Relaxed structures from a DFT study of Sb on In's site at the I2 stacking fault on (0001) in InN (P63mc)

They can include metastable forms and reference structures, such as a clean host or a free molecule. Learned potentials proposed many of the starting structures, and made any amorphous part.

A guest at one site (In95N96Sb), relaxed in r2SCAN:
192
Lattice="10.6427 -6.1446 0 0 12.2892 0 -1.7738 -1.0241 22.9259" pbc="T T T"
N 5.319 -3.073 2.155
N 8.865 -3.072 2.155
N -0.002 0.001 2.155
N 3.545 0 2.159
N 7.092 0.001 2.157
N 1.771 3.073 2.159
N 5.319 3.073 2.161
N 8.868 3.072 2.157
N -0.003 6.146 2.155
N 3.545 6.145 2.157
N 7.093 6.146 2.157
N 1.77 9.216 2.155
In 8.868 -5.12 2.841
In 3.545 -2.05 2.839
In 7.092 -2.047 2.842
In 1.77 1.024 2.842
In 5.32 1.024 2.842
In 8.866 1.025 2.842
In -0.004 4.098 2.839
In 3.545 4.098 2.843
In 7.095 4.098 2.84
In 1.771 7.169 2.841
In 5.319 7.169 2.842
In -0.001 10.243 2.841
N 8.87 -5.12 5.018
N 3.546 -2.051 5.014
N 7.092 -2.045 5.018
N 1.772 1.025 5.021
N 5.32 1.025 5.022
N 8.864 1.025 5.018
N -0.005 4.099 5.014
N 3.546 4.097 5.022
N 7.096 4.099 5.015
N 1.773 7.167 5.018
N 5.318 7.167 5.018
N 0 10.244 5.018
In 5.32 -3.074 5.694
In 8.865 -3.071 5.694
In -0.002 0 5.7
In 3.545 -0.005 5.686
In 7.093 0 5.7
In 1.767 3.075 5.686
In 5.324 3.075 5.686
In 8.869 3.074 5.694
In -0.004 6.146 5.695
In 3.545 6.145 5.7
In 7.095 6.147 5.694
In 1.771 9.215 5.694
N 5.316 -3.079 7.87
N 8.861 -3.069 7.87
N 0.008 0.006 7.891
N 3.544 -0.007 7.875
N 7.079 0.006 7.891
N 1.765 3.075 7.875
N 5.323 3.075 7.875
N 8.87 3.076 7.87
N -0.01 6.146 7.871
N 3.544 6.13 7.891
N 7.097 6.146 7.87
N 1.771 9.21 7.87
In 1.78 1.03 8.519
In 5.308 1.03 8.519
In 3.544 4.084 8.519
In 8.866 -5.114 8.555
In 3.544 -2.062 8.551
In 7.086 -2.052 8.556
In 8.865 1.03 8.555
In -0.015 4.103 8.551
In 7.104 4.103 8.551
In 1.765 7.165 8.555
In 5.324 7.165 8.555
In 0.002 10.238 8.555
N 8.884 -5.115 10.736
N 3.545 -2.051 10.731
N 7.079 -2.034 10.736
N 8.848 1.029 10.736
N -0.005 4.098 10.732
N 7.096 4.099 10.731
N 1.776 7.151 10.736
N 5.314 7.151 10.736
N 0.01 10.255 10.736
N 1.881 1.088 10.782
N 5.209 1.089 10.782
N 3.546 3.969 10.782
In 7.093 -4.096 11.441
In 8.858 -1.018 11.446
Sb 3.545 2.049 11.444
In 8.876 5.126 11.446
In -0.002 8.193 11.441
In 3.545 8.183 11.446
In 1.783 -1.057 11.459
In 5.307 -1.057 11.459
In -0.025 2.075 11.459
In 7.116 2.076 11.459
In 1.737 5.127 11.459
In 5.354 5.128 11.459
N 3.547 2.05 13.477
N 7.095 -4.095 13.607
N 1.769 -1.018 13.612
N 5.324 -1.018 13.612
N 8.873 -1.025 13.611
N 0.002 2.044 13.612
N 7.092 2.044 13.612
N 1.78 5.122 13.612
N 5.315 5.123 13.612
N 8.864 5.119 13.611
N -0.001 8.194 13.607
N 3.547 8.199 13.611
In 5.324 -3.077 14.329
In 8.862 -3.07 14.329
In -0.011 -0.004 14.331
In 3.547 -0.036 14.325
In 7.105 -0.004 14.331
In 1.741 3.092 14.325
In 5.353 3.093 14.325
In 8.875 3.075 14.329
In -0.004 6.152 14.329
In 3.547 6.158 14.331
In 7.099 6.152 14.329
In 1.771 9.212 14.329
N 5.322 -3.067 16.485
N 8.872 -3.071 16.485
N -0.001 0.002 16.485
N 3.548 0.015 16.466
N 7.097 0.002 16.485
N 1.785 3.068 16.466
N 5.311 3.068 16.466
N 8.867 3.073 16.485
N 0.003 6.145 16.485
N 3.548 6.148 16.485
N 7.093 6.145 16.485
N 1.774 9.222 16.485
In 7.095 -4.094 17.193
In 1.772 -1.02 17.19
In 5.323 -1.02 17.19
In 8.871 -1.023 17.193
In 0.001 2.048 17.19
In 7.094 2.048 17.19
In 3.548 2.05 17.204
In 1.776 5.123 17.19
In 5.319 5.123 17.19
In 8.867 5.122 17.194
In 0 8.195 17.193
In 3.547 8.197 17.193
N 1.774 -1.021 19.349
N 5.317 -1.021 19.348
N 0.001 2.051 19.349
N 7.09 2.051 19.348
N 1.772 5.118 19.348
N 5.319 5.118 19.348
N 7.093 -4.095 19.353
N 8.867 -1.023 19.353
N 3.546 2.049 19.356
N 8.868 5.122 19.353
N -0.002 8.194 19.353
N 3.545 8.193 19.353
In 5.32 -3.07 20.052
In 8.868 -3.071 20.053
In -0.001 0.002 20.052
In 3.546 0 20.059
In 7.093 0.002 20.051
In 1.771 3.074 20.059
In 5.321 3.074 20.059
In 8.867 3.073 20.052
In -0.001 6.145 20.052
In 3.546 6.145 20.051
In 7.093 6.145 20.052
In 1.772 9.219 20.053
N 5.32 -3.07 22.217
N 8.869 -3.071 22.218
N 0 0.002 22.218
N 3.546 0.002 22.222
N 7.094 0.002 22.216
N 1.773 3.073 22.222
N 5.32 3.074 22.222
N 8.867 3.073 22.217
N 0 6.146 22.217
N 3.546 6.146 22.217
N 7.094 6.146 22.217
N 1.773 9.219 22.218
In 8.867 -7.167 22.91
In 3.547 -4.095 22.91
In 7.093 -4.095 22.91
In 1.772 -1.023 22.914
In 5.321 -1.023 22.912
In 8.868 -1.022 22.91
In -0.002 2.049 22.914
In 3.546 2.05 22.916
In 7.095 2.049 22.913
In 1.773 5.123 22.912
In 5.32 5.123 22.913
In -0.002 8.194 22.91

A guest at one site (In95N96Sb), relaxed in r2SCAN:
192
Lattice="10.6427 -6.1446 0 0 12.2892 0 -1.7738 -1.0241 22.9259" pbc="T T T"
N 5.317 -3.072 2.156
N 8.867 -3.072 2.158
N -0.006 -0.002 2.158
N 3.548 -0.001 2.159
N 7.092 0.002 2.156
N 1.771 3.076 2.159
N 5.318 3.072 2.159
N 8.868 3.072 2.156
N -0.003 6.144 2.156
N 3.546 6.144 2.156
N 7.093 6.147 2.156
N 1.771 9.218 2.158
In 8.864 -5.119 2.835
In 3.546 -2.05 2.835
In 7.092 -2.047 2.832
In 1.772 1.025 2.81
In 5.322 1.025 2.835
In 8.867 1.025 2.835
In -0.004 4.099 2.835
In 3.547 4.099 2.835
In 7.095 4.098 2.832
In 1.772 7.168 2.832
In 5.319 7.169 2.835
In -0.003 10.239 2.835
N 8.873 -5.122 5.025
N 3.545 -2.041 5.025
N 7.094 -2.048 5.009
N 1.772 1.025 5.002
N 5.314 1.023 5.025
N 8.867 1.025 5.014
N 0.003 4.093 5.025
N 3.542 4.093 5.025
N 7.093 4.097 5.009
N 1.772 7.17 5.009
N 5.32 7.17 5.014
N -0.001 10.248 5.025
In 5.323 -3.072 5.691
In 8.862 -3.069 5.691
In 0.004 0.004 5.654
In 3.54 0.004 5.654
In 7.096 -0.002 5.691
In 1.772 3.066 5.654
In 5.325 3.076 5.691
In 8.863 3.072 5.691
In 0 6.149 5.691
In 3.544 6.149 5.691
In 7.091 6.142 5.691
In 1.772 9.211 5.691
N 5.306 -3.058 7.865
N 8.863 -3.072 7.864
N 7.073 0.002 7.865
N 0.108 0.064 7.907
N 3.431 0.065 7.907
N 1.77 2.942 7.907
N 5.32 3.073 7.864
N 8.876 3.086 7.865
N 0.003 6.127 7.865
N 3.537 6.127 7.865
N 7.11 6.146 7.865
N 1.77 9.214 7.864
In 8.842 -5.096 8.582
In 3.534 -2.081 8.582
In 7.084 -2.044 8.573
Sb 1.77 1.024 8.568
In 5.341 1.049 8.582
In 8.866 1.024 8.563
In -0.037 4.103 8.582
In 3.577 4.103 8.582
In 7.099 4.1 8.573
In 1.77 7.16 8.573
In 5.318 7.168 8.563
In 0.006 10.208 8.582
N 1.772 1.025 10.599
N 8.87 -5.127 10.734
N 7.099 -2.051 10.738
N 3.55 -2.042 10.734
N 5.317 1.017 10.734
N 8.867 1.025 10.729
N 0.006 4.098 10.734
N 3.538 4.098 10.734
N 7.088 4.094 10.738
N 1.772 7.176 10.738
N 5.32 7.169 10.729
N -0.007 10.248 10.734
In 1.772 -1.063 11.45
In -0.036 2.068 11.45
In 3.58 2.068 11.45
In 7.087 -4.097 11.456
In 5.33 -1.03 11.459
In 8.865 -1.017 11.456
In 7.1 2.048 11.456
In 1.772 5.133 11.459
In 5.322 5.127 11.456
In 8.856 5.115 11.46
In -0.006 8.188 11.456
In 3.55 8.188 11.456
N 7.099 -4.099 13.617
N 1.773 -1.008 13.595
N 5.324 -1.024 13.618
N 8.874 -1.024 13.616
N 0.013 2.042 13.595
N 3.534 2.042 13.595
N 7.091 2.046 13.616
N 1.773 5.125 13.618
N 5.316 5.12 13.616
N 8.866 5.12 13.618
N -0.001 8.199 13.617
N 3.548 8.199 13.616
In 5.325 -3.072 14.331
In 8.872 -3.073 14.324
In -0.005 -0.001 14.328
In 3.552 -0.001 14.327
In 7.098 -0.001 14.331
In 1.774 3.079 14.327
In 5.318 3.072 14.324
In 8.865 3.072 14.332
In 7.092 6.143 14.332
In 0.001 6.15 14.331
In 3.547 6.15 14.331
In 1.774 9.223 14.324
N 5.324 -3.07 16.491
N 8.874 -3.073 16.484
N 0.001 0.003 16.485
N 3.548 0.002 16.485
N 7.097 0.001 16.491
N 1.774 3.074 16.485
N 5.318 3.072 16.483
N 8.868 3.075 16.491
N 0.001 6.148 16.491
N 3.548 6.148 16.491
N 7.095 6.145 16.491
N 1.775 9.224 16.484
In 7.098 -4.095 17.189
In 1.774 -1.02 17.192
In 5.322 -1.022 17.19
In 8.871 -1.024 17.189
In 0.002 2.049 17.192
In 3.547 2.049 17.192
In 7.093 2.05 17.189
In 1.774 5.123 17.19
In 5.32 5.121 17.189
In 8.869 5.122 17.191
In 0.001 8.197 17.189
In 3.548 8.197 17.189
N 7.095 -4.095 19.355
N 1.772 -1.022 19.357
N 5.319 -1.023 19.356
N 8.868 -1.024 19.355
N -0.001 2.048 19.357
N 3.546 2.049 19.356
N 7.093 2.05 19.355
N 1.772 5.121 19.356
N 5.32 5.12 19.355
N 8.869 5.122 19.357
N -0.001 8.194 19.355
N 3.546 8.195 19.355
In 5.321 -3.071 20.049
In 8.868 -3.071 20.05
In 7.094 0.001 20.048
In 8.868 3.073 20.048
In -0.001 6.146 20.049
In 3.547 6.146 20.048
In 7.094 6.146 20.048
In 1.773 9.218 20.05
In -0.001 0.001 20.053
In 3.547 0.001 20.05
In 1.773 3.074 20.05
In 5.32 3.073 20.051
N 5.321 -3.071 22.221
N 8.868 -3.071 22.221
N -0.001 0.001 22.226
N 3.547 0.002 22.221
N 7.095 0.001 22.219
N 1.774 3.074 22.221
N 5.32 3.074 22.222
N 8.868 3.073 22.219
N -0.001 6.146 22.221
N 3.547 6.146 22.219
N 7.094 6.146 22.219
N 1.773 9.218 22.221
In 7.094 -4.095 22.906
In 1.775 -1.024 22.905
In 5.321 -1.023 22.905
In 8.868 -1.023 22.905
In 3.547 2.049 22.907
In 7.095 2.049 22.905
In -0.001 2.052 22.905
In 1.773 5.122 22.905
In 5.32 5.122 22.905
In 8.865 5.12 22.904
In -0.001 8.194 22.906
In 3.547 8.194 22.905

A guest at one site (In95N96Sb), relaxed in r2SCAN:
192
Lattice="10.6427 -6.1446 0 0 12.2892 0 -1.7738 -1.0241 22.9259" pbc="T T T"
N 5.32 -3.075 2.153
N 8.869 -3.076 2.153
N 0 -0.003 2.159
N 3.547 -0.003 2.158
N 7.094 -0.003 2.154
N 1.774 3.068 2.158
N 5.321 3.069 2.152
N 8.87 3.069 2.154
N -0.001 6.14 2.153
N 3.547 6.141 2.154
N 7.096 6.142 2.154
N 1.773 9.214 2.153
In 3.547 -2.052 2.848
In 7.095 -2.052 2.846
In 5.322 1.022 2.849
In 8.869 1.021 2.847
In -0.001 4.093 2.848
In 3.549 4.093 2.849
In 7.095 4.093 2.846
In 1.773 7.165 2.846
In 5.321 7.166 2.847
In 8.868 -5.123 2.85
In 1.774 1.021 2.852
In 0 10.237 2.85
N 8.869 -5.123 5.02
N 3.548 -2.051 5.017
N 7.095 -2.052 5.016
N 1.775 1.021 5.022
N 5.322 1.022 5.018
N 8.871 1.021 5.017
N 0.001 4.093 5.017
N 3.549 4.093 5.018
N 7.096 4.094 5.016
N 1.773 7.166 5.016
N 5.322 7.167 5.017
N 0.001 10.238 5.02
In 5.321 -3.075 5.704
In 8.869 -3.074 5.703
In 0 -0.003 5.704
In 3.549 -0.004 5.703
In 7.096 -0.003 5.7
In 1.774 3.071 5.704
In 5.323 3.07 5.704
In 8.868 3.068 5.703
In 0 6.14 5.704
In 3.548 6.142 5.7
In 7.094 6.141 5.702
In 1.775 9.213 5.703
N 5.317 -3.074 7.879
N 8.868 -3.074 7.879
N -0.001 -0.004 7.882
N 3.549 -0.005 7.879
N 7.094 -0.004 7.872
N 1.773 3.07 7.879
N 5.325 3.071 7.88
N 8.867 3.067 7.878
N -0.001 6.136 7.879
N 3.547 6.141 7.872
N 7.093 6.14 7.878
N 1.774 9.212 7.879
In 8.865 -5.122 8.551
In 3.546 -2.051 8.564
In 7.092 -2.049 8.558
In 1.777 1.023 8.551
In 5.325 1.021 8.558
In 8.868 1.017 8.558
In -0.001 4.091 8.564
In 3.55 4.096 8.558
In 7.096 4.094 8.564
In 1.774 7.161 8.558
In 5.317 7.166 8.558
In -0.001 10.233 8.551
N 8.864 -5.12 10.747
N 7.089 -2.048 10.741
N 1.779 1.025 10.747
N 5.327 1.025 10.74
N 8.87 1.015 10.74
N 3.554 4.097 10.74
N 1.773 7.16 10.74
N 5.316 7.17 10.74
N 0 10.233 10.747
N 3.536 -2.044 10.762
N 0 4.08 10.762
N 7.107 4.101 10.762
In 7.083 -4.091 11.426
In 1.764 -1.02 11.398
In 5.321 -1.019 11.432
In 8.864 -1.03 11.432
In 0.001 2.034 11.398
In 7.102 2.043 11.431
In 3.561 2.053 11.426
In 1.78 5.114 11.432
In 5.322 5.125 11.432
In 8.879 5.124 11.399
In 0 8.176 11.426
In 3.542 8.187 11.432
N 7.091 -4.095 13.606
N 5.304 -1.019 13.613
N 8.875 -1.045 13.613
N 3.555 2.05 13.606
N 7.111 2.06 13.612
N 1.771 5.1 13.613
N 5.342 5.125 13.612
N 0.001 8.185 13.606
N 3.535 8.205 13.613
N 1.665 -0.961 13.661
N 0.002 1.92 13.661
N 8.98 5.182 13.661
In 5.312 -3.067 14.319
In 8.833 -3.069 14.333
Sb 0.002 -0.001 14.32
In 3.573 0.029 14.333
In 7.097 -0.001 14.313
In 8.884 3.036 14.333
In 1.813 3.076 14.333
In 5.334 3.077 14.319
In 0.002 6.131 14.319
In 3.55 6.143 14.313
In 7.074 6.173 14.333
In 1.761 9.181 14.333
N 0.003 0 16.35
N 5.323 -3.072 16.48
N 8.87 -3.077 16.481
N 3.548 0.004 16.481
N 7.098 0 16.474
N 1.779 3.068 16.481
N 5.325 3.073 16.479
N 8.876 3.073 16.481
N 0.003 6.143 16.479
N 3.55 6.144 16.474
N 7.101 6.148 16.481
N 1.772 9.217 16.481
In 7.089 -4.092 17.2
In 1.809 -1.043 17.189
In 5.331 -1.026 17.19
In 8.87 -1.018 17.19
In 7.092 2.043 17.19
In 0.003 2.085 17.189
In 3.558 2.053 17.2
In 1.778 5.127 17.19
In 5.317 5.118 17.19
In 8.839 5.101 17.189
In 0.002 8.183 17.2
In 3.555 8.187 17.19
N 1.763 -1.02 19.33
N 5.319 -1.025 19.347
N 8.869 -1.029 19.346
N 0 2.034 19.329
N 7.097 2.048 19.347
N 1.774 5.116 19.346
N 5.324 5.12 19.347
N 8.879 5.124 19.33
N 3.545 8.192 19.347
N 7.094 -4.098 19.352
N 3.549 2.047 19.352
N 0 8.19 19.352
In 5.319 -3.072 20.057
In 8.869 -3.075 20.054
In 0 -0.002 20.068
In 3.548 -0.001 20.054
In 7.096 -0.002 20.055
In 1.775 3.07 20.054
In 5.325 3.072 20.057
In 8.87 3.07 20.054
In 0 6.14 20.057
In 3.548 6.143 20.055
In 7.096 6.144 20.054
In 1.773 9.215 20.054
N 5.323 -3.074 22.216
N 8.873 -3.076 22.212
N 0.001 -0.002 22.219
N 3.546 -0.004 22.212
N 7.096 -0.002 22.215
N 1.772 3.069 22.212
N 5.322 3.07 22.216
N 8.87 3.074 22.212
N 0.001 6.143 22.216
N 3.549 6.142 22.215
N 7.099 6.141 22.212
N 1.775 9.218 22.212
In 7.097 -4.099 22.914
In 1.776 -1.027 22.921
In 5.322 -1.026 22.915
In 0.001 2.047 22.921
In 3.548 2.046 22.914
In 7.097 2.046 22.915
In -1.773 5.118 22.915
In 1.775 5.118 22.915
In 5.323 5.119 22.915
In 0.001 8.192 22.914
In 3.548 8.191 22.915
In -1.774 11.262 22.922

A guest at one site (In95N96Sb), relaxed in r2SCAN:
192
Lattice="10.6427 -6.1446 0 0 12.2892 0 -1.7738 -1.0241 22.9259" pbc="T T T"
N 5.323 -3.074 2.146
N 0.001 -0.001 2.141
N 5.322 3.071 2.146
N 0.001 6.144 2.146
N 8.871 -3.079 2.162
N 3.543 0.001 2.162
N 7.096 -0.001 2.152
N 1.774 3.065 2.162
N 8.874 3.075 2.162
N 3.549 6.144 2.152
N 7.102 6.145 2.162
N 1.77 9.22 2.162
In 8.876 -5.125 2.79
In 3.555 -2.053 2.827
In 7.093 -2.049 2.828
In 1.77 1.02 2.791
In 5.325 1.026 2.828
In 8.871 1.02 2.827
In 0.001 4.103 2.827
In 3.552 4.096 2.827
In 7.09 4.092 2.827
In 1.774 7.165 2.828
In 5.32 7.17 2.828
In 0.001 10.246 2.791
N 8.983 -5.186 5.045
N 3.555 -2.051 5
N 7.11 -2.064 5.003
N 1.663 0.959 5.046
N 5.304 1.02 5.003
N 8.877 1.043 5.003
N 0.002 4.102 5
N 3.537 4.081 5.003
N 7.092 4.093 5
N 1.769 7.187 5.003
N 5.343 7.164 5.003
N 0.002 10.371 5.045
In 5.333 -3.079 5.708
In 8.884 -3.039 5.717
Sb 0.002 -0.001 5.703
In 3.572 -0.029 5.717
In 7.097 -0.001 5.697
In 1.762 3.106 5.717
In 5.313 3.066 5.708
In 8.834 3.066 5.717
In 3.549 6.144 5.697
In 7.074 6.115 5.717
In 0.001 6.155 5.708
In 1.812 9.211 5.717
N 0 -0.002 7.732
N 5.322 -3.075 7.867
N 8.874 -3.075 7.865
N 3.544 -0.006 7.865
N 7.095 -0.002 7.858
N 1.768 3.07 7.865
N 5.319 3.069 7.867
N 8.866 3.075 7.865
N -0.001 6.145 7.867
N 3.547 6.143 7.858
N 7.098 6.138 7.865
N 1.775 9.22 7.865
In 8.835 -5.103 8.577
In 3.556 -2.054 8.59
In 7.091 -2.044 8.579
In 1.807 1.042 8.577
In 5.328 1.023 8.579
In 8.866 1.016 8.579
In 0 4.104 8.59
In 3.551 4.1 8.579
In 7.087 4.09 8.59
In 1.776 7.161 8.579
In 5.314 7.168 8.579
In 0 10.2 8.577
N 8.883 -5.129 10.721
N 3.551 -2.051 10.746
N 7.101 -2.051 10.74
N 1.762 1.016 10.721
N 5.319 1.02 10.74
N 8.869 1.028 10.74
N 0.001 4.099 10.746
N 3.544 4.094 10.74
N 7.093 4.094 10.746
N 1.776 7.173 10.74
N 5.326 7.164 10.74
N 0.001 10.255 10.721
In 7.099 -4.099 11.452
In 1.78 -1.028 11.457
In 5.327 -1.027 11.46
In 8.87 -1.02 11.46
In 3.546 2.046 11.452
In 7.093 2.045 11.46
In 0.001 2.053 11.457
In 1.776 5.124 11.46
In 5.318 5.118 11.46
In 8.865 5.117 11.457
In 0.001 8.195 11.452
In 3.553 8.189 11.46
N 7.103 -4.099 13.616
N 1.775 -1.023 13.619
N 5.325 -1.026 13.624
N 8.872 -1.022 13.624
N 0.003 2.047 13.619
N 3.545 2.045 13.616
N 7.096 2.048 13.625
N 1.776 5.122 13.624
N 5.323 5.119 13.625
N 8.873 5.121 13.619
N 0.003 8.198 13.616
N 3.552 8.192 13.624
In 5.328 -3.074 14.327
In 8.873 -3.071 14.328
In 0.003 0 14.329
In 3.551 -0.001 14.328
In 7.098 0 14.331
In 1.776 3.073 14.328
In 5.321 3.07 14.327
In 8.87 3.073 14.328
In 0.003 6.149 14.327
In 3.55 6.145 14.331
In 7.098 6.143 14.329
In 1.778 9.217 14.328
N 5.327 -3.073 16.493
N 8.873 -3.072 16.493
N 0.004 0 16.494
N 3.551 0 16.493
N 7.099 0 16.496
N 1.778 3.073 16.493
N 5.324 3.072 16.493
N 8.873 3.074 16.494
N 0.004 6.147 16.493
N 3.552 6.145 16.496
N 7.1 6.144 16.494
N 1.778 9.218 16.493
In 7.1 -4.096 17.187
In 1.778 -1.024 17.187
In 5.325 -1.025 17.186
In 8.873 -1.023 17.187
In 0.004 2.049 17.187
In 3.55 2.048 17.188
In 7.098 2.049 17.186
In 1.777 5.121 17.186
In 5.325 5.12 17.186
In 8.873 5.121 17.189
In 0.004 8.194 17.187
In 3.552 8.194 17.187
N 7.098 -4.097 19.358
N 1.776 -1.025 19.358
N 5.323 -1.025 19.357
N 8.872 -1.025 19.359
N 0.002 2.048 19.358
N 3.55 2.047 19.359
N 7.097 2.048 19.358
N 1.776 5.12 19.357
N 5.323 5.119 19.358
N 8.871 5.12 19.363
N 0.003 8.192 19.358
N 3.55 8.193 19.359
In 5.324 -3.072 20.043
In 8.872 -3.073 20.044
In 0.005 0.001 20.042
In 3.55 -0.001 20.043
In 7.097 -0.001 20.042
In 1.776 3.072 20.043
In 5.324 3.072 20.044
In 8.871 3.069 20.042
In 0.003 6.144 20.043
In 3.55 6.144 20.042
In 7.095 6.145 20.042
In 1.776 9.217 20.044
N 5.326 -3.072 22.219
N 8.872 -3.073 22.222
N 0.006 0.002 22.222
N 3.55 -0.002 22.219
N 7.097 0.001 22.219
N 1.775 3.073 22.219
N 5.325 3.072 22.222
N 8.872 3.069 22.222
N 0.004 6.146 22.219
N 3.551 6.143 22.219
N 7.095 6.146 22.222
N 1.776 9.217 22.222
In 7.097 -4.094 22.898
In 1.779 -1.025 22.898
In 5.324 -1.024 22.898
In 3.548 2.047 22.895
In 7.096 2.046 22.898
In 0.003 2.05 22.898
In -1.771 5.122 22.895
In 1.776 5.12 22.898
In 5.321 5.119 22.898
In 8.872 5.12 22.874
In 0.004 8.191 22.898
In 3.552 8.191 22.895

A guest at one site (In95N96Sb), relaxed in r2SCAN:
192
Lattice="10.6427 -6.1446 0 0 12.2892 0 -1.7738 -1.0241 22.9259" pbc="T T T"
N 5.318 -3.074 2.144
N 8.868 -3.075 2.149
N 0.01 0.003 2.127
N 3.536 0.003 2.127
N 7.092 -0.001 2.144
N 1.773 3.057 2.127
N 5.322 3.07 2.149
N 8.871 3.071 2.144
N 0 6.139 2.144
N 3.547 6.139 2.144
N 7.097 6.143 2.144
N 1.773 9.213 2.149
In 8.869 -5.122 2.852
In 3.546 -2.051 2.852
In 7.092 -2.049 2.854
In 1.773 1.021 2.866
In 5.321 1.023 2.852
In 8.869 1.021 2.853
In -0.001 4.093 2.852
In 3.548 4.093 2.852
In 7.098 4.095 2.854
In 1.774 7.163 2.854
In 5.321 7.166 2.853
In 0.001 10.238 2.852
N 8.872 -5.124 5.01
N 7.096 -2.05 5.013
N 3.548 -2.047 5.01
N 1.774 1.022 5.017
N 5.319 1.021 5.009
N 8.869 1.022 5.012
N 0.003 4.093 5.01
N 3.545 4.093 5.009
N 7.095 4.094 5.013
N 1.774 7.167 5.013
N 5.322 7.167 5.012
N 0 10.242 5.01
In 5.321 -3.074 5.714
In 8.87 -3.075 5.713
In -0.001 -0.003 5.721
In 3.549 -0.003 5.72
In 7.095 -0.002 5.714
In 1.774 3.071 5.72
In 5.321 3.07 5.713
In 8.87 3.071 5.714
In 0 6.142 5.714
In 3.548 6.142 5.714
In 7.096 6.143 5.714
In 1.774 9.216 5.713
N 5.319 -3.075 7.877
N 8.868 -3.075 7.877
N -0.001 -0.002 7.882
N 3.546 -0.002 7.882
N 7.093 -0.002 7.878
N 1.772 3.069 7.882
N 5.32 3.07 7.876
N 8.868 3.07 7.878
N -0.002 6.141 7.877
N 3.546 6.141 7.878
N 7.094 6.143 7.878
N 1.772 9.215 7.877
In 8.867 -5.122 8.578
In 3.546 -2.052 8.577
In 7.094 -2.051 8.575
In 1.773 1.022 8.58
In 5.321 1.023 8.577
In 8.868 1.022 8.575
In -0.002 4.094 8.577
In 3.547 4.094 8.577
In 7.094 4.094 8.574
In 1.773 7.166 8.575
In 5.32 7.167 8.575
In -0.001 10.238 8.578
N 7.094 4.094 10.749
N 8.869 -5.122 10.754
N 3.548 -2.051 10.751
N 7.095 -2.05 10.75
N 1.773 1.022 10.755
N 5.321 1.023 10.752
N 8.869 1.022 10.751
N 0 4.096 10.751
N 3.548 4.094 10.752
N 1.773 7.167 10.75
N 5.321 7.167 10.751
N 0 10.239 10.754
In 7.095 -4.098 11.447
In 1.776 -1.027 11.446
In 5.322 -1.025 11.445
In 8.868 -1.026 11.445
In 0 2.049 11.446
In 3.548 2.047 11.448
In 7.096 2.047 11.445
In 1.774 5.119 11.445
In 5.322 5.12 11.445
In 8.867 5.118 11.444
In 0 8.191 11.447
In 3.547 8.19 11.445
N 7.097 -4.097 13.631
N 1.778 -1.027 13.631
N 5.322 -1.024 13.628
N 8.869 -1.026 13.628
N 3.549 2.047 13.632
N 7.098 2.047 13.628
N 0.001 2.051 13.631
N 1.776 5.118 13.628
N 5.323 5.121 13.628
N 8.867 5.118 13.63
N 0.001 8.192 13.631
N 3.547 8.191 13.628
In 5.321 -3.072 14.309
In 8.868 -3.071 14.312
In 0.001 -0.001 14.289
In 3.552 0 14.312
In 7.097 -0.001 14.312
In 1.777 3.073 14.312
In 5.325 3.073 14.309
In 8.87 3.069 14.312
In 0.001 6.141 14.309
In 3.549 6.144 14.312
In 7.094 6.145 14.312
In 1.776 9.213 14.312
N 5.323 -3.073 16.486
N 8.876 -3.077 16.502
N 0.002 -0.001 16.481
N 3.545 -0.002 16.502
N 7.098 -0.001 16.491
N 1.772 3.068 16.502
N 5.325 3.072 16.486
N 8.873 3.077 16.501
N 0.002 6.143 16.486
N 3.55 6.144 16.491
N 7.103 6.142 16.501
N 1.775 9.222 16.502
In 1.771 -1.022 17.129
In 0.002 2.041 17.129
In 8.876 5.122 17.129
In 7.091 -4.094 17.165
In 5.326 -1.028 17.166
In 8.872 -1.022 17.166
In 7.094 2.047 17.166
In 3.556 2.051 17.165
In 1.775 5.123 17.166
In 5.321 5.117 17.166
In 0.002 8.185 17.166
In 3.553 8.191 17.166
N 7.09 -4.096 19.339
N 5.302 -1.023 19.342
N 8.875 -1.045 19.342
N 3.553 2.049 19.339
N 7.108 2.06 19.342
N 1.768 5.099 19.342
N 5.341 5.122 19.342
N 0 8.185 19.339
N 3.535 8.205 19.342
N 1.662 -0.962 19.384
N 0.001 1.917 19.384
N 8.981 5.182 19.383
In 5.312 -3.069 20.045
Sb 0 -0.002 20.04
In 7.096 -0.002 20.034
In 5.331 3.075 20.045
In 0.001 6.131 20.045
In 3.548 6.142 20.034
In 8.834 -3.069 20.054
In 3.571 0.026 20.054
In 8.882 3.036 20.054
In 1.81 3.076 20.054
In 7.073 6.17 20.054
In 1.761 9.181 20.054
N 0.002 -0.002 22.069
N 5.322 -3.074 22.205
N 8.87 -3.079 22.203
N 3.546 0.002 22.203
N 7.097 -0.002 22.196
N 1.777 3.066 22.203
N 5.324 3.071 22.205
N 8.875 3.072 22.203
N 0.002 6.142 22.205
N 3.549 6.143 22.196
N 7.1 6.146 22.203
N 1.771 9.216 22.203
In 7.089 -4.094 22.923
In 1.808 -1.045 22.912
In 5.329 -1.027 22.913
In 8.868 -1.02 22.913
In 7.092 2.041 22.913
In 0.002 2.083 22.912
In 3.556 2.05 22.923
In 1.777 5.125 22.913
In 5.316 5.117 22.913
In 8.838 5.1 22.912
In 0.001 8.182 22.923
In 3.553 8.186 22.913
